Relaxed structures: Immm Li2PdO2(001) on Ia-3 La2O3(110)

8 cells of Li2PdO2(001) on 1 of La2O3(110), with [310] along [1-1-1]; the film is strained by +4.2% and −2.3% in the plane and −0.9% along its normal. The learned potential PET-MAD placed the film on the substrate, for up to three pairs of terminations. DFT then relaxed up to 6 Å on each side of the interface, with the rest of the substrate held and the rest of the film rigid, and the same atoms of each slab alone.

The interface (40 La, 80 Li, 140 O and 40 Pd atoms), relaxed in r2SCAN+rVV10:
300
Lattice="9.8162 0 0 -3.2721 9.2548 0 0 0 56" pbc="T T F"
O 0.89 4.561 7.439
La 4.711 0.272 7.496
O 4.1 2.507 7.508
O 7.115 6.402 7.639
La 1.665 2.4 7.727
La 4.948 6.988 7.7
O 2.652 7.501 7.719
La -1.365 4.477 7.886
O -0.659 2.122 7.977
O 2.568 0.045 8.051
La 1.816 5.771 9.216
O 4.325 5.663 9.423
O 5.628 8.332 9.383
O 5.627 0.937 9.469
La -1.796 7.83 9.506
La 4.753 3.272 9.603
O 2.262 3.368 9.747
O 7.13 3.611 9.698
O -0.551 5.779 9.699
La 8.031 1.32 9.813
O -0.788 9.168 11.297
O 2.236 6.903 11.362
La 4.723 7.082 11.395
O -0.532 2.456 11.52
La 4.898 0.006 11.6
La -1.616 4.638 11.6
O 7.094 6.813 11.65
La 1.826 2.185 11.811
O 4.312 2.358 11.81
O 7.343 0.053 11.893
O 7.095 3.458 13.422
O 4.314 5.945 13.437
La -1.45 7.966 13.352
O -0.551 5.642 13.512
La 8.367 1.421 13.58
O 2.231 3.675 13.648
La 1.822 6.048 13.58
O 0.895 0.901 13.737
O 0.895 8.362 13.723
La 4.722 3.602 13.808
O 4.167 9.246 15.283
La 7.994 4.759 15.355
O -2.488 7.166 15.373
O 4.056 2.019 15.494
La 1.636 2.314 15.584
La 4.908 6.941 15.584
O -0.784 2.609 15.673
O 2.488 6.716 15.794
La 1.822 9.123 15.812
O 5.649 4.636 15.884
La 8.367 1.025 17.359
O 2.377 3.726 17.43
O -0.895 5.52 17.445
O 1.041 0.953 17.52
La 4.722 3.207 17.587
La -1.823 7.834 17.587
O 5.993 1.169 17.745
O 5.503 7.937 17.73
O 0.551 8.241 17.655
La 1.45 5.916 17.816
O 5.76 4.558 19.291
O 8.775 2.271 19.38
La 1.45 2.446 19.363
O 2.721 7.071 19.502
La 4.908 0 19.591
La -1.636 4.627 19.591
O 3.823 2.184 19.681
La 5.095 6.809 19.82
O -2.231 6.984 19.802
O 0.784 4.697 19.891
O 1.038 1.251 21.41
La 5.092 3.349 21.375
O 5.982 0.997 21.528
La 8.35 1.393 21.548
O 0.558 8.049 21.45
La 1.895 6.046 21.595
O 7.427 3.769 21.717
O 5.492 8.295 21.692
O 4.214 5.537 21.77
La -1.839 8.204 21.835
O 1.035 4.583 23.313
La 4.748 0.038 23.39
O 4.098 2.526 23.438
La 1.662 2.244 23.57
O 7.305 6.708 23.572
O 9.028 2.182 23.679
La -1.372 4.637 23.688
O 2.52 7.177 23.717
La 4.932 6.988 23.756
O -0.864 9.229 23.951
O 5.848 0.94 25.291
La 1.863 5.459 25.33
O 4.279 5.327 25.364
O -0.32 6.18 25.431
O 5.817 8.562 25.448
La 4.859 3.139 25.537
La 8.07 1.444 25.61
O 7.422 3.808 25.635
La -1.725 7.962 25.698
O 1.89 2.947 25.762
Li -1.103 5.046 26.59
Li 5.611 0.466 27.139
Li 2.653 2.002 27.247
Li 0.563 2.951 27.182
Li 4.307 5.456 27.287
Li 5.589 8.589 27.382
Li 6.98 4.029 27.522
O 2.342 0.168 27.629
O 9.296 1.333 27.675
O 6.321 2.244 27.741
O 3.672 3.605 27.731
O 0.633 4.749 27.714
O 1.874 8.06 27.733
O 7.586 5.839 27.818
Li 0.87 6.582 27.935
O 4.775 7.072 27.884
Pd 0.908 0.709 28.994
Pd 2.141 4.163 29.032
Pd 0.454 8.797 29.014
Pd 7.835 1.801 29.053
Pd 4.984 2.943 29.103
Pd -0.796 5.25 29.132
Pd 3.307 7.595 29.123
Pd 6.189 6.457 29.158
O 2.294 0.127 30.369
O 9.296 1.257 30.382
O 6.425 2.342 30.448
O 3.534 3.594 30.415
O 0.722 4.697 30.41
O 1.819 8.18 30.427
O 7.642 5.838 30.502
O 4.758 7.059 30.505
Li 5.784 0.627 30.894
Li 2.929 1.841 30.894
Li 0.071 2.983 30.9
Li 7.002 4.109 30.924
Li 4.165 5.312 30.904
Li -1.575 7.614 30.862
Li 5.387 8.781 30.905
Li 1.286 6.445 30.951
Li 0.891 0.674 31.748
Li 7.828 1.818 31.778
Li 4.979 2.965 31.799
Li 2.118 4.136 31.78
Li -0.791 5.305 31.829
Li 6.197 6.457 31.819
Li 3.352 7.601 31.796
Li 0.465 8.764 31.752
O 7.221 0.088 32.258
O 4.35 1.24 32.252
O 1.497 2.402 32.253
O 8.452 3.549 32.256
O 5.582 4.704 32.259
O 2.72 5.871 32.261
O -0.143 7.033 32.258
O 6.824 8.203 32.255
Pd 5.79 0.667 33.608
Pd 2.927 1.823 33.608
Pd 0.064 2.98 33.608
Pd 7.017 4.137 33.608
Pd 4.154 5.294 33.608
Pd 1.291 6.451 33.608
Pd -1.572 7.608 33.608
Pd 5.381 8.765 33.608
O 7.222 0.088 34.964
O 4.359 1.245 34.964
O 1.496 2.402 34.964
O 8.449 3.559 34.964
O 5.586 4.716 34.964
O 2.723 5.873 34.964
O -0.14 7.03 34.964
O 6.813 8.187 34.964
Li 0.882 0.667 35.427
Li 7.836 1.823 35.427
Li 4.973 2.98 35.427
Li 2.11 4.137 35.427
Li -0.754 5.294 35.427
Li 6.2 6.451 35.427
Li 3.337 7.608 35.427
Li 0.473 8.765 35.427
Li 5.79 0.666 36.328
Li 2.927 1.823 36.328
Li 0.064 2.98 36.328
Li 7.017 4.137 36.328
Li 4.154 5.294 36.328
Li 1.291 6.451 36.328
Li -1.572 7.607 36.328
Li 5.381 8.764 36.328
O 2.314 0.087 36.79
O 9.267 1.244 36.79
O 6.404 2.401 36.79
O 3.541 3.558 36.79
O 0.678 4.715 36.79
O 7.631 5.872 36.79
O 4.768 7.029 36.79
O 1.905 8.185 36.79
Pd 0.882 0.667 38.145
Pd 7.835 1.823 38.145
Pd 4.972 2.98 38.145
Pd 2.109 4.137 38.145
Pd -0.754 5.294 38.145
Pd 6.199 6.451 38.145
Pd 3.336 7.608 38.145
Pd 0.473 8.765 38.145
O 2.314 0.088 39.501
O 9.267 1.245 39.501
O 6.404 2.402 39.501
O 3.541 3.559 39.501
O 0.678 4.716 39.501
O 7.631 5.873 39.501
O 4.768 7.03 39.501
O 1.905 8.187 39.501
Li 5.791 0.667 39.964
Li 2.928 1.823 39.964
Li 0.064 2.98 39.964
Li 7.018 4.137 39.964
Li 4.155 5.294 39.964
Li 1.292 6.451 39.964
Li -1.572 7.608 39.964
Li 5.382 8.765 39.964
Li 0.882 0.666 40.865
Li 7.835 1.823 40.865
Li 4.972 2.98 40.865
Li 2.109 4.137 40.865
Li -0.754 5.294 40.865
Li 6.199 6.451 40.865
Li 3.336 7.607 40.865
Li 0.473 8.764 40.865
O 7.222 0.087 41.327
O 4.359 1.244 41.327
O 1.496 2.401 41.327
O 8.449 3.558 41.327
O 5.586 4.715 41.327
O 2.723 5.872 41.327
O -0.14 7.029 41.327
O 6.813 8.185 41.327
Pd 5.79 0.667 42.682
Pd 2.927 1.823 42.682
Pd 0.064 2.98 42.682
Pd 7.017 4.137 42.682
Pd 4.154 5.294 42.682
Pd 1.291 6.451 42.682
Pd -1.572 7.608 42.682
Pd 5.381 8.765 42.682
O 7.221 0.086 44.033
O 4.358 1.243 44.033
O 1.495 2.399 44.033
O 8.448 3.556 44.033
O 5.585 4.713 44.033
O 2.722 5.87 44.033
O -0.141 7.027 44.033
O 6.812 8.184 44.033
Li 0.883 0.664 44.501
Li 7.836 1.821 44.501
Li 4.973 2.978 44.501
Li 2.11 4.135 44.501
Li -0.753 5.292 44.501
Li 6.2 6.448 44.501
Li 3.337 7.605 44.501
Li 0.474 8.762 44.501
Li 5.787 0.665 45.374
Li 2.924 1.822 45.374
Li 0.061 2.978 45.374
Li 7.014 4.135 45.374
Li 4.151 5.292 45.374
Li 1.288 6.449 45.374
Li -1.576 7.606 45.374
Li 5.378 8.763 45.374
O 2.311 0.086 45.855
O 9.264 1.243 45.855
O 6.401 2.4 45.855
O 3.538 3.556 45.855
O 0.675 4.713 45.855
O 7.628 5.87 45.855
O 4.765 7.027 45.855
O 1.902 8.184 45.855
Pd 0.881 0.666 47.221
Pd 7.834 1.823 47.221
Pd 4.971 2.98 47.221
Pd 2.107 4.137 47.221
Pd -0.756 5.293 47.221
Pd 6.198 6.45 47.221
Pd 3.335 7.607 47.221
Pd 0.471 8.764 47.221
O 2.311 0.086 48.544
O 9.264 1.243 48.544
O 6.401 2.4 48.544
O 3.538 3.557 48.544
O 0.674 4.714 48.544
O 7.628 5.871 48.544
O 4.765 7.028 48.544
O 1.902 8.184 48.544
Li 5.786 0.666 48.707
Li 2.923 1.823 48.707
Li 0.06 2.98 48.707
Li 7.013 4.137 48.707
Li 4.15 5.294 48.707
Li 1.287 6.451 48.707
Li -1.576 7.607 48.707
Li 5.377 8.764 48.707

The strained slab of Immm Li2PdO2(001) alone (80 Li, 80 O and 40 Pd atoms), relaxed in r2SCAN+rVV10:
200
Lattice="9.8162 0 0 -3.2721 9.2548 0 0 0 34.56" pbc="T T F"
Li 5.807 0.675 6.695
Li 2.944 1.832 6.696
Li 0.081 2.988 6.696
Li 7.034 4.145 6.696
Li 4.171 5.302 6.695
Li 1.307 6.459 6.696
Li -1.556 7.616 6.695
Li 5.398 8.773 6.696
O 2.33 0.096 6.873
O 9.284 1.253 6.874
O 6.42 2.41 6.873
O 3.558 3.567 6.873
O 0.694 4.724 6.873
O 7.647 5.88 6.873
O 4.784 7.037 6.874
O 1.921 8.194 6.874
Pd 0.899 0.675 8.204
Pd 7.852 1.832 8.204
Pd 4.989 2.989 8.204
Pd 2.126 4.146 8.204
Pd -0.737 5.303 8.204
Pd 6.217 6.46 8.204
Pd 3.353 7.617 8.204
Pd 0.49 8.774 8.205
O 2.331 0.098 9.568
O 9.284 1.255 9.568
O 6.421 2.412 9.568
O 3.558 3.569 9.568
O 0.695 4.726 9.568
O 7.649 5.883 9.568
O 4.785 7.039 9.568
O 1.922 8.196 9.568
Li 5.81 0.676 10.055
Li 2.947 1.833 10.055
Li 0.084 2.99 10.055
Li 7.037 4.147 10.055
Li 4.174 5.303 10.055
Li 1.311 6.46 10.055
Li -1.552 7.617 10.054
Li 5.401 8.774 10.055
Li 0.901 0.677 10.915
Li 7.855 1.834 10.914
Li 4.991 2.991 10.914
Li 2.128 4.148 10.914
Li -0.736 5.304 10.914
Li 6.217 6.462 10.914
Li 3.355 7.618 10.915
Li 0.492 8.775 10.915
O 7.239 0.099 11.393
O 4.376 1.256 11.393
O 1.513 2.413 11.393
O 8.466 3.57 11.393
O 5.603 4.727 11.393
O 2.74 5.883 11.393
O -0.123 7.04 11.393
O 6.83 8.197 11.393
Pd 5.808 0.679 12.745
Pd 2.945 1.836 12.745
Pd 0.082 2.993 12.745
Pd 7.035 4.149 12.745
Pd 4.172 5.306 12.745
Pd 1.309 6.463 12.745
Pd -1.554 7.62 12.745
Pd 5.399 8.777 12.745
O 7.24 0.101 14.1
O 4.377 1.258 14.1
O 1.514 2.414 14.1
O 8.467 3.571 14.1
O 5.604 4.728 14.1
O 2.741 5.885 14.1
O -0.122 7.042 14.1
O 6.831 8.199 14.1
Li 0.9 0.679 14.563
Li 7.853 1.836 14.563
Li 4.99 2.993 14.563
Li 2.127 4.149 14.563
Li -0.736 5.306 14.563
Li 6.217 6.463 14.563
Li 3.354 7.62 14.563
Li 0.491 8.777 14.563
Li 5.808 0.679 15.464
Li 2.945 1.835 15.464
Li 0.082 2.992 15.464
Li 7.035 4.149 15.464
Li 4.172 5.306 15.464
Li 1.309 6.463 15.464
Li -1.554 7.62 15.464
Li 5.399 8.777 15.464
O 2.332 0.1 15.926
O 9.285 1.257 15.926
O 6.422 2.413 15.926
O 3.559 3.57 15.926
O 0.696 4.727 15.926
O 7.649 5.884 15.926
O 4.786 7.041 15.926
O 1.923 8.198 15.926
Pd 0.9 0.679 17.282
Pd 7.853 1.836 17.282
Pd 4.99 2.993 17.282
Pd 2.127 4.149 17.282
Pd -0.736 5.306 17.282
Pd 6.217 6.463 17.282
Pd 3.354 7.62 17.282
Pd 0.491 8.777 17.282
O 2.332 0.101 18.637
O 9.285 1.258 18.637
O 6.422 2.414 18.637
O 3.559 3.571 18.637
O 0.696 4.728 18.637
O 7.649 5.885 18.637
O 4.786 7.042 18.637
O 1.923 8.199 18.637
Li 5.808 0.679 19.1
Li 2.945 1.836 19.1
Li 0.082 2.993 19.1
Li 7.035 4.149 19.1
Li 4.172 5.306 19.1
Li 1.309 6.463 19.1
Li -1.554 7.62 19.1
Li 5.399 8.777 19.1
Li 0.9 0.679 20.001
Li 7.853 1.835 20.001
Li 4.99 2.992 20.001
Li 2.127 4.149 20.001
Li -0.736 5.306 20.001
Li 6.217 6.463 20.001
Li 3.354 7.62 20.001
Li 0.491 8.777 20.001
O 7.24 0.1 20.463
O 4.377 1.257 20.463
O 1.514 2.413 20.463
O 8.467 3.57 20.463
O 5.604 4.727 20.463
O 2.741 5.884 20.463
O -0.122 7.041 20.463
O 6.831 8.198 20.463
Pd 5.808 0.679 21.819
Pd 2.945 1.836 21.819
Pd 0.082 2.993 21.819
Pd 7.035 4.149 21.819
Pd 4.172 5.306 21.819
Pd 1.309 6.463 21.819
Pd -1.554 7.62 21.819
Pd 5.399 8.777 21.819
O 7.239 0.098 23.169
O 4.376 1.255 23.169
O 1.513 2.412 23.169
O 8.466 3.569 23.169
O 5.603 4.725 23.169
O 2.74 5.882 23.169
O -0.123 7.039 23.169
O 6.83 8.196 23.169
Li 0.9 0.676 23.637
Li 7.854 1.833 23.637
Li 4.991 2.99 23.637
Li 2.127 4.147 23.637
Li -0.736 5.304 23.637
Li 6.218 6.461 23.637
Li 3.354 7.617 23.637
Li 0.491 8.774 23.637
Li 5.805 0.677 24.51
Li 2.941 1.834 24.51
Li 0.078 2.991 24.51
Li 7.032 4.148 24.51
Li 4.168 5.304 24.51
Li 1.305 6.461 24.51
Li -1.558 7.618 24.51
Li 5.396 8.775 24.51
O 2.329 0.098 24.991
O 9.282 1.255 24.991
O 6.419 2.412 24.991
O 3.556 3.569 24.991
O 0.693 4.726 24.991
O 7.646 5.882 24.991
O 4.783 7.039 24.991
O 1.92 8.196 24.991
Pd 0.898 0.678 26.357
Pd 7.851 1.835 26.357
Pd 4.988 2.992 26.357
Pd 2.125 4.149 26.357
Pd -0.738 5.306 26.357
Pd 6.215 6.463 26.357
Pd 3.352 7.619 26.357
Pd 0.489 8.776 26.357
O 2.328 0.099 27.68
O 9.281 1.256 27.68
O 6.418 2.412 27.68
O 3.555 3.569 27.68
O 0.692 4.726 27.68
O 7.646 5.883 27.68
O 4.782 7.04 27.68
O 1.919 8.197 27.68
Li 5.804 0.679 27.843
Li 2.941 1.835 27.843
Li 0.078 2.992 27.843
Li 7.031 4.149 27.843
Li 4.168 5.306 27.843
Li 1.305 6.463 27.843
Li -1.558 7.62 27.843
Li 5.395 8.777 27.843

The interface (40 La, 80 Li, 140 O and 40 Pd atoms), relaxed in r2SCAN+rVV10:
300
Lattice="9.8162 0 0 -3.2721 9.2548 0 0 0 56" pbc="T T F"
La 1.867 5.608 7.418
O 5.573 0.933 7.469
O 5.866 8.563 7.514
O 4.21 5.542 7.601
La -1.835 7.83 7.625
La 4.71 3.201 7.658
O -0.43 5.976 7.709
La 7.859 1.274 7.82
O 2.182 3.456 7.821
O 6.941 3.511 7.916
O -0.828 9.176 9.134
La 4.751 7.072 9.216
O 2.235 6.875 9.298
O -0.577 2.401 9.444
La -1.573 4.601 9.439
O 7.155 6.83 9.539
La 1.604 9.248 9.49
O 7.274 0.117 9.786
La 1.767 2.192 9.752
O 4.268 2.349 9.771
La -1.453 7.955 11.33
O 7.106 3.474 11.362
O 4.337 5.976 11.351
La 8.341 1.429 11.527
O -0.543 5.659 11.472
La 1.822 6.041 11.528
O 2.224 3.686 11.6
O 0.886 0.883 11.679
La 4.739 3.617 11.737
O 0.866 8.359 11.664
O 4.167 9.246 13.209
La 7.994 4.759 13.28
O -2.488 7.166 13.298
O 4.056 2.019 13.419
La 1.636 2.314 13.509
La 4.908 6.941 13.509
O -0.784 2.609 13.598
O 2.488 6.716 13.719
La 1.822 9.123 13.737
O 5.649 4.636 13.809
La 8.367 1.025 15.284
O 1.041 0.953 15.445
O 2.377 3.726 15.355
O -0.895 5.52 15.37
La 4.722 3.207 15.513
La -1.823 7.834 15.513
O 0.551 8.241 15.581
O 5.993 1.169 15.67
La 1.45 5.916 15.741
O 5.503 7.937 15.655
O 5.76 4.558 17.216
O 8.775 2.271 17.306
La 1.45 2.446 17.288
O 2.721 7.071 17.427
La 4.908 0 17.516
La -1.636 4.627 17.516
O 3.823 2.184 17.606
La 5.095 6.809 17.745
O -2.231 6.984 17.727
O 0.784 4.697 17.817
La 5.095 3.339 19.292
O 1.041 1.318 19.377
O 0.551 8.085 19.363
O 5.993 1.014 19.452
La 8.367 1.421 19.52
La 1.822 6.048 19.52
O 5.503 8.302 19.588
O 7.439 3.735 19.663
O 4.167 5.529 19.677
La -1.823 8.23 19.748
O 0.853 4.612 21.2
La 4.715 0.147 21.325
O 4.074 2.523 21.286
La 1.643 2.289 21.485
O 7.32 6.641 21.461
La 4.904 6.995 21.507
O 2.459 7.25 21.613
O 9.027 2.05 21.759
La -1.46 4.476 21.762
O -0.912 9.246 21.86
La 1.79 5.627 23.252
O 4.265 5.606 23.351
O 5.638 8.314 23.428
O 5.617 0.934 23.488
La 4.827 3.301 23.496
O 2.305 3.285 23.558
La -1.853 7.801 23.636
O 7.203 3.587 23.695
O -0.579 5.772 23.716
La 8.097 1.291 23.924
La 4.629 6.962 25.236
O -0.708 9.219 25.236
O 2.104 6.83 25.257
O -0.27 2.606 25.44
La 2.08 2.228 25.548
La -1.56 4.644 25.54
O 6.897 6.492 25.504
La 1.71 9.112 25.5
O 4.009 9.198 25.658
O 4.279 3.135 25.756
Li 3.615 4.337 27.144
Li 1.436 6.492 27.055
Li 5.313 2.547 27.209
Li -0.816 8.97 27.159
Li -0.089 2.452 27.338
Li 6.553 6.747 27.361
Li 4.123 9.199 27.486
O 1.861 3.425 27.643
O 4.74 5.849 27.624
O 3.926 1.027 27.657
O 6.94 3.538 27.706
O -0.27 5.656 27.681
O 2.525 8 27.747
O 8.787 1.045 27.945
O -2.22 8.138 27.912
Li -1.586 4.606 28.59
Pd 2.896 2.242 28.986
Pd 0.868 4.555 29.004
Pd 5.739 4.644 28.984
Pd 3.645 6.886 29.019
Pd 7.761 2.248 29.141
Pd -1.169 6.938 29.107
Pd 1.6 9.166 29.075
Pd -3.252 9.215 29.232
O 3.881 1.146 30.406
O 1.886 3.4 30.357
O 6.737 3.537 30.39
O -0.203 5.628 30.386
O 4.707 5.739 30.361
O 2.638 8.005 30.439
O -2.171 8.015 30.528
O 8.735 1.12 30.552
Li 0.425 2.243 30.878
Li 5.341 2.282 30.883
Li 3.29 4.572 30.881
Li 1.202 6.86 30.893
Li 6.137 6.911 30.88
Li -0.798 9.227 30.914
Li 4.071 9.17 30.913
Li 8.181 4.573 31.082
Li 2.891 2.261 31.753
Li 0.842 4.55 31.755
Li 5.714 4.599 31.757
Li -1.25 6.925 31.833
Li 3.659 6.888 31.76
Li 1.642 9.194 31.764
Li 7.812 2.212 31.854
Li 6.543 9.206 31.851
O 1.448 1.12 32.264
O 6.33 1.104 32.26
O -0.598 3.421 32.269
O 4.305 3.427 32.256
O 2.248 5.715 32.255
O 7.156 5.729 32.272
O 0.219 8.043 32.264
O 5.105 8.025 32.264
Pd 0.413 2.259 33.615
Pd 5.322 2.259 33.615
Pd 3.277 4.573 33.615
Pd 8.185 4.573 33.615
Pd 1.232 6.886 33.615
Pd 6.14 6.886 33.615
Pd -0.814 9.2 33.615
Pd 4.095 9.2 33.615
O 1.436 1.103 34.971
O 6.344 1.103 34.971
O -0.609 3.416 34.971
O 4.299 3.416 34.971
O 2.254 5.73 34.971
O 7.162 5.73 34.971
O 0.209 8.044 34.971
O 5.117 8.044 34.971
Li 2.867 2.259 35.434
Li 7.776 2.259 35.434
Li 0.822 4.573 35.434
Li 5.731 4.573 35.434
Li -1.223 6.887 35.434
Li 3.685 6.887 35.434
Li 1.64 9.2 35.434
Li 6.548 9.2 35.434
Li 0.413 2.259 36.334
Li 5.321 2.259 36.334
Li 3.276 4.572 36.334
Li 8.184 4.572 36.334
Li 1.231 6.886 36.334
Li 6.139 6.886 36.334
Li -0.814 9.2 36.334
Li 4.094 9.2 36.334
O 3.889 1.102 36.797
O 8.797 1.102 36.797
O 1.844 3.416 36.797
O 6.752 3.416 36.797
O -0.201 5.729 36.797
O 4.707 5.729 36.797
O -2.246 8.043 36.797
O 2.662 8.043 36.797
Pd 2.868 2.259 38.152
Pd 7.776 2.259 38.152
Pd 0.823 4.573 38.152
Pd 5.731 4.573 38.152
Pd -1.223 6.886 38.152
Pd 3.686 6.886 38.152
Pd 1.641 9.2 38.152
Pd 6.549 9.2 38.152
O 3.89 1.103 39.508
O 8.798 1.103 39.508
O 1.845 3.416 39.508
O 6.753 3.416 39.508
O -0.2 5.73 39.508
O 4.708 5.73 39.508
O -2.245 8.044 39.508
O 2.663 8.044 39.508
Li 0.413 2.259 39.971
Li 5.322 2.259 39.971
Li 3.277 4.573 39.971
Li 8.185 4.573 39.971
Li 1.231 6.887 39.971
Li 6.139 6.887 39.971
Li -0.814 9.2 39.971
Li 4.095 9.2 39.971
Li 2.867 2.259 40.872
Li 7.775 2.259 40.872
Li 0.822 4.572 40.872
Li 5.73 4.572 40.872
Li -1.223 6.886 40.872
Li 3.685 6.886 40.872
Li 1.64 9.2 40.872
Li 6.548 9.2 40.872
O 1.435 1.102 41.334
O 6.343 1.102 41.334
O -0.61 3.416 41.334
O 4.298 3.416 41.334
O 2.253 5.729 41.334
O 7.161 5.729 41.334
O 0.208 8.043 41.334
O 5.116 8.043 41.334
Pd 0.413 2.259 42.689
Pd 5.322 2.259 42.689
Pd 3.277 4.573 42.689
Pd 8.185 4.573 42.689
Pd 1.232 6.886 42.689
Pd 6.14 6.886 42.689
Pd -0.814 9.2 42.689
Pd 4.095 9.2 42.689
O 1.434 1.101 44.04
O 6.342 1.101 44.04
O -0.611 3.414 44.04
O 4.297 3.414 44.04
O 2.252 5.728 44.04
O 7.16 5.728 44.04
O 0.207 8.042 44.04
O 5.115 8.042 44.04
Li 2.865 2.259 44.508
Li 7.773 2.259 44.508
Li 0.82 4.572 44.508
Li 5.728 4.572 44.508
Li -1.225 6.886 44.508
Li 3.683 6.886 44.508
Li 1.638 9.2 44.508
Li 6.546 9.2 44.508
Li 0.413 2.255 45.381
Li 5.321 2.255 45.381
Li 3.276 4.569 45.381
Li 8.184 4.569 45.381
Li 1.231 6.882 45.381
Li 6.139 6.882 45.381
Li -0.814 9.196 45.381
Li 4.094 9.196 45.381
O 3.889 1.099 45.862
O 8.797 1.099 45.862
O 1.844 3.412 45.862
O 6.752 3.412 45.862
O -0.201 5.726 45.862
O 4.707 5.726 45.862
O -2.247 8.04 45.862
O 2.662 8.04 45.862
Pd 2.868 2.257 47.228
Pd 7.776 2.257 47.228
Pd 0.823 4.571 47.228
Pd 5.731 4.571 47.228
Pd -1.223 6.885 47.228
Pd 3.685 6.885 47.228
Pd 1.641 9.198 47.228
Pd 6.549 9.198 47.228
O 3.889 1.099 48.551
O 8.797 1.099 48.551
O 1.844 3.412 48.551
O 6.753 3.412 48.551
O -0.201 5.726 48.551
O 4.707 5.726 48.551
O -2.246 8.04 48.551
O 2.662 8.04 48.551
Li 0.415 2.255 48.714
Li 5.323 2.255 48.714
Li 3.278 4.569 48.714
Li 8.186 4.569 48.714
Li 1.233 6.882 48.714
Li 6.141 6.882 48.714
Li -0.812 9.196 48.714
Li 4.096 9.196 48.714
